Relaxed surfaces of Ca2Cu7Al3 (P2/m)

Miller indices refer to the conventional cell with roughly a = 5.2 Å, b = 4.1 Å, c = 8.9 Å, beta = 90.8°. A slab's termination, or an adsorbate's site, needn't be the most stable one. Unless it was free, the lattice is the bulk crystal's, which may come from another functional.

A (001) slab with AlCa4Cu3 beyond the crystal's formula (4 Al, 6 Ca and 10 Cu atoms), relaxed in r2SCAN:
20
Lattice="4.0827 0 0 0 5.1844 0 0 0 28.4763" pbc="T T F"
Ca 2.041 3.844 6.612
Ca 0 1.243 7.775
Cu 0 3.886 9.074
Al 2.041 2.648 9.72
Cu 2.041 0.023 9.765
Cu 0 1.33 10.605
Al 2.041 1.284 12.054
Ca 0 3.91 12.053
Cu 0 1.305 13.5
Cu 2.041 0 14.238
Cu 2.041 2.592 14.238
Cu 0 3.88 14.976
Ca 0 1.274 16.423
Al 2.041 3.901 16.422
Cu 0 3.854 17.872
Cu 2.041 5.162 18.712
Al 2.041 2.536 18.756
Cu 0 1.298 19.402
Ca 0 3.942 20.702
Ca 2.041 1.34 21.864

A (001) slab with Ca4Cu4 beyond the crystal's formula (3 Al, 6 Ca and 11 Cu atoms), relaxed in r2SCAN:
20
Lattice="4.0827 0 0 0 5.1844 0 0 0 28.306" pbc="T T F"
Ca 2.041 1.307 6.657
Ca 0 3.897 7.786
Cu 0 1.304 8.986
Cu 2.041 0.023 9.668
Cu 2.041 2.57 9.667
Cu 0 3.872 10.525
Ca 0 1.27 11.908
Al 2.041 3.922 11.877
Cu 0 3.843 13.395
Al 2.041 2.532 14.153
Cu 2.041 5.124 14.153
Cu 0 1.221 14.911
Al 2.041 1.142 16.428
Ca 0 3.795 16.398
Cu 0 1.192 17.781
Cu 2.041 2.495 18.639
Cu 2.041 5.041 18.638
Cu 0 3.76 19.32
Ca 0 1.167 20.52
Ca 2.041 3.757 21.649

A (001) slab with AlCa2Cu3 beyond the crystal's formula (4 Al, 4 Ca and 10 Cu atoms), relaxed in r2SCAN:
18
Lattice="4.0827 0 0 0 5.1844 0 0 0 28.4557" pbc="T T F"
Ca 0 1.188 7.724
Cu 0 3.931 9.291
Cu 2.041 0.052 9.73
Al 2.041 2.665 9.675
Cu 0 1.336 10.557
Al 2.041 1.279 12.022
Ca 0 3.907 12.094
Cu 0 1.305 13.471
Cu 2.041 0 14.228
Cu 2.041 2.592 14.228
Cu 0 3.879 14.985
Ca 0 1.277 16.361
Al 2.041 3.906 16.434
Cu 0 3.849 17.898
Cu 2.041 5.132 18.726
Al 2.041 2.52 18.78
Cu 0 1.253 19.165
Ca 0 3.996 20.732

A (001) slab with AlCa2Cu5 beyond the crystal's formula (4 Al, 4 Ca and 12 Cu atoms), relaxed in r2SCAN:
20
Lattice="4.0827 0 0 0 5.1844 0 0 0 28.4763" pbc="T T F"
Ca 0 1.315 7.565
Cu 2.041 3.939 7.731
Cu 0 3.934 9.102
Cu 2.041 0.066 9.803
Al 2.041 2.622 9.768
Cu 0 1.348 10.548
Al 2.041 1.287 12.073
Ca 0 3.921 12.055
Cu 0 1.313 13.507
Cu 2.041 0 14.238
Cu 2.041 2.592 14.238
Cu 0 3.871 14.969
Ca 0 1.264 16.422
Al 2.041 3.898 16.403
Cu 0 3.836 17.929
Al 2.041 2.562 18.708
Cu 2.041 5.118 18.673
Cu 0 1.25 19.374
Cu 2.041 1.245 20.745
Ca 0 3.869 20.912

A (001) slab with Al2Ca4Cu4 beyond the crystal's formula (8 Al, 8 Ca and 18 Cu atoms), relaxed in r2SCAN:
34
Lattice="5.1844 0 0 0 8.1654 0 0 0 28.4557" pbc="T T F"
Ca 1.046 0 7.771
Ca 4.706 4.083 8.203
Cu 3.705 0 9.175
Al 2.566 2.105 9.662
Al 2.566 6.06 9.662
Cu 5.126 1.894 9.906
Cu 5.126 6.271 9.906
Cu 1.314 4.083 10.507
Cu 1.407 0 10.625
Al 1.277 2.068 12.048
Ca 3.905 4.083 12.003
Al 1.277 6.097 12.048
Ca 3.91 0 12.087
Cu 1.308 0 13.47
Cu 1.303 4.083 13.521
Cu 0 2.04 14.228
Cu 2.592 2.042 14.228
Cu 0 6.125 14.228
Cu 2.592 6.123 14.228
Cu 3.882 4.083 14.934
Cu 3.876 0 14.986
Ca 1.274 0 16.369
Al 3.908 2.068 16.407
Al 3.908 6.097 16.407
Ca 1.279 4.083 16.452
Cu 3.777 0 17.83
Cu 3.87 4.083 17.949
Cu 0.058 1.894 18.549
Cu 0.058 6.271 18.549
Al 2.618 2.105 18.794
Al 2.618 6.06 18.794
Cu 1.479 0 19.28
Ca 0.478 4.083 20.253
Ca 4.138 0 20.684

A (001) slab with Al4Ca4Cu6 beyond the crystal's formula (10 Al, 8 Ca and 20 Cu atoms), relaxed in r2SCAN:
38
Lattice="4.0827 0 0 0 10.3689 0 0 0 28.4763" pbc="T T F"
Al 2.041 9.164 7.545
Ca 0 1.27 7.612
Ca 0 6.503 7.66
Cu 0 9.106 9.074
Cu 0 3.953 9.269
Al 2.041 2.673 9.704
Cu 2.041 0.082 9.757
Cu 2.041 5.205 9.775
Al 2.041 7.789 9.771
Cu 0 1.376 10.54
Cu 0 6.466 10.564
Al 2.041 1.274 12.031
Ca 0 9.089 12.015
Ca 0 3.907 12.124
Al 2.041 6.462 12.059
Cu 0 1.273 13.467
Cu 0 6.494 13.523
Cu 2.041 2.592 14.238
Cu 2.041 7.777 14.238
Cu 2.041 10.356 14.219
Cu 2.041 5.197 14.257
Cu 0 3.911 15.009
Cu 0 9.059 14.953
Ca 0 1.278 16.352
Al 2.041 3.91 16.445
Al 2.041 9.091 16.418
Ca 0 6.465 16.461
Cu 0 3.809 17.936
Cu 0 9.087 17.913
Cu 2.041 5.102 18.719
Al 2.041 7.765 18.705
Cu 2.041 10.348 18.701
Al 2.041 2.512 18.772
Cu 0 1.232 19.207
Cu 0 6.447 19.403
Ca 0 9.051 20.817
Ca 0 3.914 20.864
Al 2.041 6.389 20.932

A (001) slab with Al6Ca4Cu4 beyond the crystal's formula (12 Al, 8 Ca and 18 Cu atoms), relaxed in r2SCAN:
38
Lattice="5.1844 0 0 0 8.1654 0 0 0 28.4763" pbc="T T F"
Ca 1.306 0.14 7.538
Al 3.94 2.041 7.546
Ca 1.306 3.942 7.538
Cu 3.901 0.018 9.106
Cu 3.901 4.065 9.106
Al 0.011 6.124 9.595
Al 2.601 6.124 9.585
Cu 0.026 2.041 9.801
Al 2.58 2.041 9.778
Cu 1.304 4.118 10.531
Cu 1.304 8.13 10.531
Ca 3.891 0.014 12.05
Al 1.243 2.041 12.042
Ca 3.891 4.069 12.05
Al 1.3 6.124 12.078
Cu 1.293 4.084 13.503
Cu 1.293 8.164 13.503
Cu 0.011 2.041 14.244
Cu 2.584 2.041 14.232
Cu 2.6 6.124 14.244
Cu 5.173 6.124 14.233
Cu 3.892 0.002 14.974
Cu 3.892 4.081 14.974
Al 3.885 2.041 16.398
Ca 1.293 4.097 16.426
Al 3.941 6.124 16.435
Ca 1.293 8.151 16.426
Cu 3.88 0.035 17.945
Cu 3.88 4.048 17.945
Al 2.604 6.124 18.698
Cu 5.158 6.124 18.675
Al 2.583 2.041 18.891
Al 5.173 2.041 18.881
Cu 1.283 4.1 19.37
Cu 1.283 8.148 19.37
Ca 3.878 4.223 20.939
Al 1.244 6.124 20.931
Ca 3.878 8.025 20.939

A (001) slab with Al4Ca6Cu6 beyond the crystal's formula (10 Al, 10 Ca and 20 Cu atoms), relaxed in r2SCAN:
40
Lattice="5.1844 0 0 0 8.1654 0 0 0 28.4763" pbc="T T F"
Ca 3.99 6.124 6.829
Al 3.958 2.041 7.549
Ca 1.342 0.213 7.628
Ca 1.342 3.87 7.628
Cu 3.944 0.003 9.09
Cu 3.944 4.08 9.09
Cu 0.033 6.124 9.71
Al 2.62 6.124 9.667
Cu 0.044 2.041 9.838
Al 2.645 2.041 9.836
Cu 1.316 4.105 10.56
Cu 1.316 8.143 10.56
Al 1.283 6.124 12.048
Ca 3.904 0.002 12.05
Al 1.266 2.041 12.061
Ca 3.904 4.08 12.05
Cu 1.296 4.088 13.503
Cu 1.296 8.16 13.503
Cu 2.585 2.041 14.25
Cu 2.6 6.124 14.227
Cu 5.166 6.124 14.215
Cu 0.018 2.041 14.262
Cu 3.889 0.005 14.973
Cu 3.889 4.078 14.973
Al 3.901 2.041 16.428
Ca 1.281 4.085 16.426
Al 3.919 6.124 16.415
Ca 1.281 8.163 16.426
Cu 3.869 0.022 17.916
Cu 3.869 4.06 17.916
Al 2.54 6.124 18.64
Cu 5.141 6.124 18.638
Al 2.565 2.041 18.809
Cu 5.151 2.041 18.767
Cu 1.241 4.085 19.387
Cu 1.241 8.163 19.387
Ca 3.842 4.295 20.848
Ca 3.842 7.953 20.848
Al 1.226 6.124 20.927
Ca 1.195 2.041 21.647

A (001) slab with AlCa2Cu beyond the crystal's formula (10 Al, 8 Ca and 22 Cu atoms), relaxed in r2SCAN:
40
Lattice="4.0827 0 0 0 10.3689 0 0 0 28.4763" pbc="T T F"
Ca 0 6.593 7.508
Ca 0 1.267 7.557
Al 2.041 4.028 7.561
Cu 2.041 9.129 7.752
Cu 0 3.938 9.041
Cu 0 9.119 9.135
Al 2.041 2.597 9.746
Cu 2.041 0.036 9.84
Cu 2.041 5.238 9.787
Al 2.041 7.786 9.78
Cu 0 1.312 10.548
Cu 0 6.509 10.533
Ca 0 3.903 12.015
Al 2.041 1.292 12.067
Al 2.041 6.447 12.071
Ca 0 9.09 12.073
Cu 0 1.311 13.513
Cu 0 6.472 13.499
Cu 2.041 0.016 14.245
Cu 2.041 2.592 14.238
Cu 2.041 5.169 14.231
Cu 2.041 7.777 14.238
Cu 0 3.874 14.963
Cu 0 9.082 14.977
Al 2.041 3.893 16.41
Ca 0 6.464 16.403
Al 2.041 9.106 16.405
Ca 0 1.281 16.462
Cu 0 3.872 17.928
Cu 0 9.045 17.943
Cu 2.041 5.149 18.636
Al 2.041 2.587 18.731
Al 2.041 7.767 18.697
Cu 2.041 10.315 18.689
Cu 0 6.435 19.341
Cu 0 1.246 19.435
Cu 2.041 6.424 20.725
Al 2.041 1.157 20.915
Ca 0 3.917 20.92
Ca 0 8.96 20.968

A (001) slab with Al2Ca4Cu8 beyond the crystal's formula (8 Al, 8 Ca and 22 Cu atoms), relaxed in r2SCAN:
38
Lattice="4.0827 0 0 0 10.3689 0 0 0 28.306" pbc="T T F"
Al 2.041 1.257 7.582
Ca 0 3.883 7.636
Ca 0 9.026 7.623
Cu 0 1.269 8.986
Cu 0 6.46 9.157
Cu 2.041 2.62 9.67
Cu 2.041 5.206 9.669
Cu 2.041 7.714 9.664
Cu 2.041 10.282 9.668
Cu 0 3.915 10.462
Cu 0 8.979 10.459
Ca 0 1.262 11.86
Al 2.041 3.9 11.868
Al 2.041 9.076 11.873
Ca 0 6.434 11.962
Cu 0 3.83 13.404
Cu 0 9.046 13.367
Cu 2.041 10.318 14.149
Al 2.041 2.532 14.153
Cu 2.041 5.115 14.157
Al 2.041 7.717 14.153
Cu 0 1.234 14.902
Cu 0 6.387 14.939
Ca 0 9 16.344
Al 2.041 1.164 16.438
Ca 0 3.803 16.446
Al 2.041 6.357 16.433
Cu 0 1.149 17.844
Cu 0 6.454 17.847
Cu 2.041 2.444 18.636
Cu 2.041 5.151 18.638
Cu 2.041 7.719 18.642
Cu 2.041 10.227 18.637
Cu 0 8.973 19.149
Cu 0 3.795 19.32
Ca 0 1.182 20.67
Al 2.041 3.807 20.724
Ca 0 6.407 20.683

A (001) slab with Al2Ca2Cu4 beyond the crystal's formula (5 Al, 4 Ca and 11 Cu atoms), relaxed in r2SCAN:
20
Lattice="4.0827 0 0 0 5.1844 0 0 0 28.306" pbc="T T F"
Ca 0 3.899 7.501
Al 2.041 1.316 7.626
Cu 0 1.303 9.007
Cu 2.041 2.626 9.713
Cu 2.041 5.147 9.691
Cu 0 3.878 10.443
Ca 0 1.273 11.882
Al 2.041 3.926 11.903
Cu 0 3.844 13.396
Al 2.041 2.532 14.153
Cu 2.041 5.124 14.153
Cu 0 1.22 14.91
Al 2.041 1.139 16.403
Ca 0 3.791 16.424
Cu 0 1.187 17.863
Cu 2.041 2.438 18.593
Cu 2.041 5.101 18.615
Cu 0 3.762 19.299
Al 2.041 3.748 20.68
Ca 0 1.165 20.805

A (001) slab with Al2Ca6Cu8 beyond the crystal's formula (8 Al, 10 Ca and 22 Cu atoms), relaxed in r2SCAN:
40
Lattice="5.1844 0 0 0 8.1654 0 0 0 28.306" pbc="T T F"
Ca 1.299 2.041 6.844
Ca 3.888 4.284 7.609
Al 1.295 6.124 7.554
Ca 3.888 7.964 7.609
Cu 1.295 0.003 9.001
Cu 1.295 4.08 9.001
Cu 2.579 2.041 9.622
Cu 5.183 2.041 9.618
Cu 2.596 6.124 9.739
Cu 5.168 6.124 9.73
Cu 3.873 0.025 10.453
Cu 3.873 4.058 10.453
Al 3.918 2.041 11.877
Ca 1.27 4.089 11.891
Al 3.916 6.124 11.887
Ca 1.27 8.159 11.891
Cu 3.852 0.005 13.402
Cu 3.852 4.077 13.402
Al 2.526 2.041 14.15
Cu 5.131 2.041 14.143
Al 2.538 6.124 14.156
Cu 5.117 6.124 14.163
Cu 1.213 4.088 14.904
Cu 1.213 8.16 14.904
Ca 3.794 0.007 16.415
Al 1.148 2.041 16.418
Ca 3.794 4.076 16.415
Al 1.146 6.124 16.429
Cu 1.191 4.107 17.853
Cu 1.191 8.141 17.853
Cu 2.468 2.041 18.567
Cu 5.08 2.041 18.576
Cu 2.485 6.124 18.684
Cu 5.065 6.124 18.688
Cu 3.77 4.085 19.305
Cu 3.77 8.163 19.305
Ca 1.176 0.201 20.697
Ca 1.176 3.881 20.697
Al 3.769 2.041 20.751
Ca 3.765 6.124 21.462

A (001) slab with Al3Ca2Cu3 beyond the crystal's formula (6 Al, 4 Ca and 10 Cu atoms), relaxed in r2SCAN:
20
Lattice="4.0827 0 0 0 5.1844 0 0 0 28.4763" pbc="T T F"
Ca 0 1.374 7.487
Al 2.041 4.065 7.585
Cu 0 3.943 9.069
Al 2.041 2.59 9.74
Cu 2.041 0.035 9.825
Cu 0 1.308 10.543
Ca 0 3.893 12.031
Al 2.041 1.274 12.061
Cu 0 1.281 13.5
Cu 2.041 0 14.238
Cu 2.041 2.592 14.238
Cu 0 3.904 14.976
Ca 0 1.291 16.445
Al 2.041 3.911 16.415
Cu 0 3.876 17.933
Al 2.041 2.595 18.737
Cu 2.041 5.149 18.652
Cu 0 1.241 19.408
Al 2.041 1.12 20.891
Ca 0 3.811 20.989

A (001) slab with Ca2Cu6 beyond the crystal's formula (3 Al, 4 Ca and 13 Cu atoms), relaxed in r2SCAN:
20
Lattice="4.0827 0 0 0 5.1844 0 0 0 28.306" pbc="T T F"
Ca 0 3.894 7.547
Cu 2.041 1.3 7.676
Cu 0 1.3 9.021
Cu 2.041 2.604 9.706
Cu 2.041 5.168 9.702
Cu 0 3.88 10.442
Ca 0 1.272 11.915
Al 2.041 3.914 11.887
Cu 0 3.85 13.379
Al 2.041 2.532 14.153
Cu 2.041 5.124 14.153
Cu 0 1.214 14.927
Al 2.041 1.15 16.419
Ca 0 3.792 16.391
Cu 0 1.184 17.864
Cu 2.041 2.46 18.6
Cu 2.041 5.081 18.604
Cu 0 3.764 19.285
Cu 2.041 3.764 20.63
Ca 0 1.17 20.759

A (001) slab with Ca2Cu4 beyond the crystal's formula (3 Al, 4 Ca and 11 Cu atoms), relaxed in r2SCAN:
18
Lattice="4.0827 0 0 0 5.1844 0 0 0 28.306" pbc="T T F"
Ca 0 3.878 7.728
Cu 0 1.283 9.146
Cu 2.041 2.558 9.635
Cu 2.041 5.183 9.637
Cu 0 3.855 10.475
Ca 0 1.253 11.94
Al 2.041 3.899 11.852
Cu 0 3.843 13.369
Al 2.041 2.532 14.153
Cu 2.041 5.124 14.153
Cu 0 1.221 14.937
Ca 0 3.811 16.366
Al 2.041 1.165 16.454
Cu 0 1.209 17.831
Cu 2.041 2.506 18.671
Cu 2.041 5.066 18.669
Cu 0 3.781 19.159
Ca 0 1.187 20.578
